Relaxed structures: I4/mcm Zr2Si(101) on Pbam Ru5Si3(010)

3 cells of Zr2Si(101) on 4 of Ru5Si3(010), with [010] along [101]; the film is strained by +0.5% and −0.6% in the plane and +0.2% along its normal. The learned potential PET-MAD placed the film on the substrate, for up to three pairs of terminations. DFT then relaxed up to 6 Å on each side of the interface, with the rest of the substrate held and the rest of the film rigid, and the same atoms of each slab alone.

The interface (60 Ru, 54 Si and 36 Zr atoms), relaxed in r2SCAN+rVV10:
150
Lattice="4.0162 5.2316 0 -12.0485 5.2316 0 0 0 40.32" pbc="T T F"
Si -8.032 5.194 7.292
Si -4.016 5.194 7.292
Si 0 5.194 7.292
Si -8.032 10.425 7.292
Ru -4.014 2.482 7.376
Ru 0.002 2.482 7.376
Ru -8.03 7.714 7.376
Ru -4.014 7.714 7.376
Ru -10.039 4.418 8.218
Ru -6.022 4.418 8.218
Ru -2.006 4.418 8.218
Ru 2.01 4.418 8.218
Si -2.006 2.003 8.633
Si -10.038 7.235 8.633
Si -6.022 7.235 8.633
Si -2.006 7.235 8.633
Ru 0 0.781 9.514
Ru -8.032 6.012 9.514
Ru -4.016 6.012 9.514
Ru 0 6.012 9.514
Ru -4.017 3.409 9.919
Ru -0.001 3.409 9.919
Ru -8.034 8.64 9.919
Ru -4.017 8.64 9.919
Si -10.04 4.576 10.704
Si -6.023 4.576 10.704
Si -2.007 4.576 10.704
Si 2.009 4.576 10.704
Ru -2.008 1.747 11.066
Ru -10.04 6.979 11.066
Ru -6.024 6.979 11.066
Ru -2.008 6.979 11.066
Si -4.016 2.618 12.138
Si 0 2.618 12.138
Ru -8.034 5.219 12.126
Ru -4.017 5.219 12.126
Ru -0.001 5.219 12.126
Si -8.032 7.849 12.138
Si -4.016 7.849 12.138
Ru -8.034 10.45 12.126
Ru -6.024 3.482 13.186
Ru -2.008 3.482 13.186
Ru 2.008 3.482 13.186
Ru -6.024 8.714 13.186
Si -10.04 5.912 13.451
Si -6.024 5.912 13.451
Si -2.008 5.911 13.451
Si 2.008 5.912 13.451
Ru -4.016 1.791 14.336
Ru 0 1.791 14.336
Ru -8.032 7.023 14.336
Ru -4.016 7.023 14.336
Ru -8.032 4.407 14.785
Ru -4.016 4.407 14.785
Ru 0 4.407 14.785
Ru -8.032 9.639 14.785
Si -2.002 3.192 15.575
Si -6.027 3.271 15.62
Si 2.009 3.286 15.64
Si -6.05 8.5 15.605
Ru -10.039 6.116 15.94
Ru -6.033 6.07 15.933
Ru -2 6.083 15.883
Ru 2.031 6.047 15.971
Ru -4.09 7.899 16.916
Ru -3.977 2.556 17.021
Ru -0.007 2.615 17.02
Si -4.097 5.12 16.954
Si -8.011 5.25 17.012
Si 0.123 5.157 17.039
Si 3.987 5.208 17.044
Ru -7.975 7.856 17.029
Ru -2 4.383 17.919
Ru -6.044 4.229 18.082
Si -2.034 7.076 18.055
Ru 2.083 4.272 18.209
Ru -10.043 4.574 18.154
Si -10.018 7.121 18.264
Si -2.028 1.991 18.498
Si -6.091 7.502 18.628
Ru -4.117 6.195 19.018
Ru -0.095 6.01 19.27
Ru -7.923 6.082 19.31
Ru -0.042 0.893 19.353
Ru -3.817 3.424 19.651
Si -2.293 5.175 20.116
Ru -4.532 8.739 20.184
Ru -7.537 8.769 20.245
Si -5.785 4.876 20.287
Ru -0.741 3.39 20.378
Si 1.765 4.885 20.37
Ru -2.165 7.672 20.406
Si -9.984 5.395 20.485
Ru -10.023 7.753 20.737
Ru -2.944 1.614 21.525
Ru -4.266 6.326 21.642
Zr -7.427 6.054 22.019
Zr -0.286 0.876 22.059
Zr -1.392 6.063 22.366
Si -7.158 3.193 22.483
Si -8.506 8.536 22.51
Si -1.661 3.297 22.588
Zr -4.446 3.921 22.733
Zr -5.796 8.932 22.678
Zr 0.969 4.005 22.901
Zr -9.785 6.573 24.159
Zr -2.999 1.45 24.291
Zr -4.42 6.586 24.253
Si -0.346 2.202 24.596
Si -7.133 7.36 24.562
Si -1.71 7.442 24.672
Zr -7.225 4.58 24.909
Zr -8.49 9.842 24.945
Zr -1.778 4.599 25.048
Zr -4.356 3.958 26.282
Zr 1.023 3.953 26.293
Zr -5.724 9.158 26.257
Si -11.104 6.372 26.644
Si -5.8 6.347 26.657
Si -0.406 6.388 26.699
Zr -8.457 7.15 27.015
Zr -1.73 1.931 27.061
Zr -3.104 7.16 27.063
Zr -7.136 4.561 28.342
Zr -1.781 4.561 28.342
Zr -8.475 9.793 28.342
Si -9.818 5.346 28.726
Si -4.463 5.346 28.726
Si 0.892 5.346 28.726
Zr -4.526 2.548 29.105
Zr 0.829 2.548 29.105
Zr -5.865 7.779 29.105
Zr -1.734 1.886 30.425
Zr -8.428 7.118 30.425
Zr -3.073 7.118 30.425
Si -8.51 4.321 30.784
Si -3.155 4.321 30.784
Si 2.2 4.321 30.784
Zr -11.191 5.123 31.204
Zr -5.836 5.123 31.204
Zr -0.481 5.123 31.204
Zr -4.566 2.602 32.409
Zr 0.789 2.602 32.409
Zr -5.904 7.834 32.409
Si -7.263 3.299 32.895
Si -1.908 3.299 32.895
Si -8.602 8.53 32.895
Zr -8.59 5.748 33.099
Zr -3.236 5.748 33.099
Zr 2.119 5.748 33.099

The strained slab of I4/mcm Zr2Si(101) alone (18 Si and 36 Zr atoms), relaxed in r2SCAN+rVV10:
54
Lattice="4.0162 5.2316 0 -12.0485 5.2316 0 0 0 24" pbc="T T F"
Zr -0.201 0.824 6.592
Zr -6.895 6.055 6.592
Zr -1.54 6.055 6.592
Si -6.938 3.253 6.824
Si -1.583 3.253 6.824
Si -8.277 8.484 6.824
Zr -4.27 3.973 7.285
Zr 1.085 3.973 7.285
Zr -5.609 9.204 7.285
Zr -3.006 1.435 8.481
Zr -9.7 6.667 8.481
Zr -4.345 6.667 8.481
Si -0.329 2.257 8.911
Si -7.022 7.489 8.911
Si -1.667 7.489 8.911
Zr -7.097 4.692 9.27
Zr -1.742 4.692 9.27
Zr -8.436 9.923 9.271
Zr -4.287 4.011 10.589
Zr 1.068 4.011 10.589
Zr -5.626 9.243 10.589
Si -11.05 6.448 10.966
Si -5.696 6.449 10.966
Si -0.341 6.448 10.966
Zr -1.678 1.989 11.358
Zr -8.372 7.22 11.358
Zr -3.017 7.22 11.358
Zr -7.069 4.63 12.648
Zr -1.714 4.63 12.648
Zr -8.407 9.861 12.648
Si -9.751 5.415 13.032
Si -4.396 5.415 13.032
Si 0.959 5.415 13.032
Zr -4.459 2.616 13.411
Zr 0.896 2.616 13.411
Zr -5.798 7.848 13.411
Zr -1.667 1.954 14.731
Zr -8.361 7.186 14.731
Zr -3.006 7.186 14.731
Si -8.443 4.389 15.09
Si -3.088 4.389 15.09
Si 2.267 4.389 15.09
Zr -11.123 5.191 15.51
Zr -5.769 5.191 15.51
Zr -0.414 5.191 15.51
Zr -4.498 2.671 16.715
Zr 0.857 2.671 16.715
Zr -5.837 7.902 16.715
Si -7.196 3.367 17.201
Si -1.841 3.367 17.201
Si -8.535 8.599 17.201
Zr -8.523 5.816 17.405
Zr -3.168 5.816 17.405
Zr 2.187 5.816 17.405

The interface (60 Ru, 54 Si and 36 Zr atoms), relaxed in r2SCAN+rVV10:
150
Lattice="4.0162 5.2316 0 -12.0485 5.2316 0 0 0 40.32" pbc="T T F"
Si -2.009 2.356 7.444
Ru -10.039 4.869 7.359
Ru -6.023 4.869 7.359
Ru -2.007 4.869 7.359
Ru 2.009 4.869 7.359
Si -10.042 7.587 7.444
Si -6.026 7.587 7.444
Si -2.009 7.587 7.444
Ru 0.003 0.761 8.128
Ru -8.029 5.993 8.128
Ru -4.013 5.993 8.128
Ru 0.003 5.993 8.128
Ru -4.018 3.302 8.541
Ru -0.002 3.302 8.541
Ru -8.034 8.534 8.541
Ru -4.018 8.534 8.541
Si -10.039 4.409 9.626
Si -6.023 4.409 9.626
Si -2.007 4.409 9.626
Si 2.009 4.409 9.626
Ru -2.008 1.724 9.798
Ru -10.04 6.956 9.798
Ru -6.024 6.956 9.798
Ru -2.008 6.956 9.798
Ru -8.032 5.2 10.742
Ru -4.016 5.2 10.742
Ru 0 5.2 10.742
Ru -8.032 10.432 10.742
Si -4.016 2.628 10.823
Si 0.001 2.628 10.823
Si -8.032 7.86 10.823
Si -4.016 7.86 10.823
Ru -6.024 3.492 11.918
Ru -2.007 3.492 11.918
Ru 2.009 3.492 11.918
Ru -6.024 8.724 11.918
Si -10.04 5.912 12.144
Si -6.024 5.912 12.144
Si -2.008 5.911 12.144
Si 2.008 5.912 12.144
Ru -4.016 1.791 13.029
Ru 0 1.791 13.029
Ru -8.032 7.023 13.029
Ru -4.016 7.023 13.029
Ru -8.032 4.407 13.478
Ru -4.016 4.407 13.478
Ru 0 4.407 13.478
Ru -8.032 9.639 13.478
Si -6.024 3.296 14.363
Si -2.008 3.296 14.363
Si 2.008 3.296 14.363
Si -6.024 8.527 14.363
Ru -10.04 6.098 14.628
Ru -6.024 6.098 14.628
Ru -2.008 6.098 14.628
Ru 2.008 6.098 14.628
Si 0.009 0.014 15.664
Ru -4.08 2.648 15.702
Ru -0.007 2.592 15.661
Si -8.001 5.224 15.695
Si -4.052 5.234 15.698
Si -0.002 5.25 15.672
Ru -8.044 7.803 15.716
Ru -3.951 7.849 15.731
Ru -2.016 4.31 16.695
Ru 2.025 4.355 16.676
Ru -6.03 9.527 16.675
Si -6.005 7.12 16.948
Ru -6.046 4.539 17.015
Si -10.084 7.213 17.043
Si -2.021 1.927 17.053
Si -1.976 7.337 17.156
Ru 0.045 0.787 17.879
Ru -8.234 6.006 17.935
Ru -3.826 6.01 17.931
Ru -0.039 6.046 17.887
Ru -0.046 3.431 18.256
Ru -3.961 3.432 18.425
Ru -7.921 8.645 18.407
Ru -4.142 8.611 18.407
Si 2.091 4.615 18.935
Si -10.095 4.799 19.09
Si -1.954 4.643 19.159
Ru -6.048 6.471 19.276
Ru -1.968 1.684 19.548
Si -6.112 4.179 19.575
Ru -10.06 7.166 19.615
Ru -2.033 7.041 19.72
Si -0.102 2.649 20.403
Si -7.827 7.492 20.418
Si -3.914 2.482 20.518
Ru 0.298 5.086 20.459
Si -4.327 7.556 20.452
Ru -3.812 5.088 20.81
Ru -8.415 5.042 20.855
Ru 2.81 4.294 21.133
Zr -11.219 5.803 21.845
Zr -6.06 5.898 22.074
Zr -1.254 5.874 22.124
Si 0.812 3.513 22.42
Si -5.84 8.693 22.351
Zr -2.009 2.655 22.546
Si -4.652 3.502 22.566
Zr -8.631 7.787 22.92
Zr -3.292 7.954 22.852
Zr -8.632 5.221 24.145
Zr 2.082 5.266 24.094
Zr -3.328 5.243 24.198
Si -0.618 4.455 24.438
Si -5.971 4.513 24.532
Si -7.287 9.736 24.455
Zr 0.8 2.04 24.804
Zr -4.54 2.042 24.891
Zr -5.855 7.324 24.876
Zr -1.983 2.682 26.145
Zr -8.681 7.939 26.171
Zr -3.318 7.937 26.184
Si -0.571 0.273 26.53
Si -7.265 5.519 26.564
Si -1.919 5.493 26.573
Zr -9.945 4.724 26.934
Zr 0.763 4.719 26.906
Zr -4.59 4.714 26.963
Zr -4.563 2.08 28.231
Zr 0.792 2.08 28.231
Zr -5.902 7.312 28.231
Si -1.881 1.296 28.615
Si -8.575 6.527 28.615
Si -3.22 6.527 28.615
Zr -7.172 4.094 28.994
Zr -1.818 4.094 28.994
Zr -8.511 9.326 28.994
Zr -9.964 4.756 30.314
Zr -4.609 4.756 30.314
Zr 0.745 4.756 30.314
Si -3.189 2.321 30.672
Si -9.882 7.553 30.672
Si -4.527 7.553 30.672
Zr -0.508 1.519 31.092
Zr -7.202 6.75 31.092
Zr -1.847 6.75 31.092
Zr -7.133 4.04 32.298
Zr -1.778 4.04 32.298
Zr -8.472 9.271 32.298
Si -4.436 3.343 32.783
Si 0.919 3.343 32.783
Si -5.774 8.575 32.783
Zr -9.802 6.126 32.988
Zr -4.447 6.126 32.988
Zr 0.908 6.126 32.988

The interface (60 Ru, 54 Si and 36 Zr atoms), relaxed in r2SCAN+rVV10:
150
Lattice="4.0162 5.2316 0 -12.0485 5.2316 0 0 0 40.32" pbc="T T F"
Ru -0.003 0.756 7.226
Ru -8.035 5.988 7.226
Ru -4.019 5.988 7.226
Ru -0.003 5.988 7.226
Ru -4.019 3.445 7.423
Ru -0.002 3.445 7.423
Ru -8.035 8.677 7.423
Ru -4.019 8.677 7.423
Si -10.042 4.412 8.287
Si -6.026 4.412 8.287
Si -2.01 4.412 8.287
Si 2.007 4.412 8.287
Ru -2.009 1.643 8.363
Ru -10.041 6.874 8.363
Ru -6.025 6.874 8.363
Ru -2.009 6.874 8.363
Si -4.017 2.653 9.621
Si -0.001 2.653 9.621
Si -8.033 7.884 9.621
Si -4.017 7.884 9.621
Ru 0 0.028 9.669
Ru -8.032 5.26 9.669
Ru -4.016 5.26 9.669
Ru 0 5.26 9.669
Ru -6.024 3.442 10.626
Ru -2.008 3.442 10.626
Ru 2.008 3.442 10.626
Ru -6.024 8.674 10.626
Si -10.041 5.881 10.988
Si -6.024 5.881 10.988
Si -2.008 5.881 10.988
Si 2.008 5.881 10.988
Ru -4.017 1.802 11.828
Ru -0.001 1.802 11.828
Ru -8.034 7.034 11.828
Ru -4.017 7.034 11.828
Ru -8.032 4.407 12.287
Ru -4.016 4.407 12.287
Ru 0 4.407 12.287
Ru -8.032 9.639 12.287
Si -6.024 3.296 13.172
Si -2.008 3.296 13.172
Si 2.008 3.296 13.172
Si -6.024 8.527 13.172
Ru -10.04 6.098 13.437
Ru -6.024 6.098 13.437
Ru -2.008 6.098 13.437
Ru 2.008 6.098 13.437
Si 0 0 14.506
Ru -4.016 2.616 14.506
Ru 0 2.616 14.506
Si -8.032 5.232 14.506
Si -4.016 5.232 14.506
Si 0 5.232 14.506
Ru -8.032 7.847 14.506
Ru -4.016 7.847 14.506
Ru -6.007 4.319 15.517
Ru 1.994 4.339 15.486
Ru -2 4.399 15.574
Ru -10.037 4.469 15.663
Si -10.044 7.169 15.715
Si -2.061 2.022 15.843
Si -2.003 7.154 15.918
Si -5.971 7.26 15.894
Ru -0.198 0.823 16.715
Ru -7.863 6.023 16.722
Ru -4.049 6.024 16.763
Ru 0.062 6.051 16.765
Ru -8.118 8.627 17.127
Ru -4.083 3.391 17.23
Ru 0.065 3.435 17.175
Ru -3.915 8.607 17.238
Si 2.005 4.807 17.824
Si -1.988 4.5 17.942
Si -6.032 4.731 17.885
Ru -10.088 6.613 18.033
Si -6.037 9.502 18.011
Ru -1.95 2.053 18.55
Ru -1.958 6.813 18.524
Ru -6.016 7.088 18.591
Si -8.364 7.729 19.192
Si 0.324 2.59 19.331
Ru -8.105 5.141 19.421
Ru -4.051 5.069 19.424
Ru 3.893 5.133 19.41
Si -4.104 2.552 19.544
Si -3.869 7.792 19.469
Ru 0.325 5.22 19.554
Si -1.867 5.368 20.478
Si -6.043 5.625 20.524
Si -6.23 9.617 20.459
Si -1.836 1.066 20.617
Ru -10.01 6.735 20.731
Ru -6.039 3.26 21.024
Ru -7.237 7.643 21.193
Ru -0.626 3.231 21.394
Zr 1.974 3.873 22.027
Zr -3.391 3.907 22.119
Zr -8.448 3.908 22.245
Si -3.112 6.688 22.456
Zr -0.502 6.018 22.741
Si -1.906 1.591 22.839
Zr -11.395 5.925 22.832
Si -8.662 6.669 22.795
Zr -5.864 6.02 23.14
Zr -5.89 3.295 24.257
Zr -0.523 3.369 24.294
Zr -7.234 8.541 24.309
Si -3.233 2.567 24.648
Si -9.916 7.749 24.632
Si -4.523 7.811 24.694
Zr 2.224 5.308 25.036
Zr -3.099 5.371 24.98
Zr -8.473 5.331 25.098
Zr -11.298 5.985 26.335
Zr -5.906 6.004 26.348
Zr -0.571 6 26.318
Si -4.52 3.586 26.704
Si 0.817 3.569 26.74
Si -5.859 8.795 26.738
Zr -1.847 2.786 27.104
Zr -8.545 8.026 27.108
Zr -3.163 8.015 27.117
Zr -8.504 5.381 28.402
Zr -3.149 5.381 28.402
Zr 2.206 5.381 28.402
Si -5.822 4.597 28.787
Si -0.467 4.597 28.787
Si -7.161 9.828 28.787
Zr -4.42 2.164 29.165
Zr 0.935 2.164 29.165
Zr -5.759 7.395 29.165
Zr -1.857 2.825 30.485
Zr -8.551 8.057 30.485
Zr -3.196 8.057 30.485
Si -0.436 0.391 30.844
Si -7.13 5.622 30.844
Si -1.775 5.622 30.844
Zr -9.804 4.82 31.264
Zr -4.449 4.82 31.264
Zr 0.906 4.82 31.264
Zr -4.381 2.109 32.469
Zr 0.974 2.109 32.469
Zr -5.719 7.341 32.469
Si -1.683 1.413 32.955
Si -8.377 6.644 32.955
Si -3.022 6.644 32.955
Zr -7.05 4.195 33.159
Zr -1.695 4.195 33.159
Zr -8.388 9.427 33.159
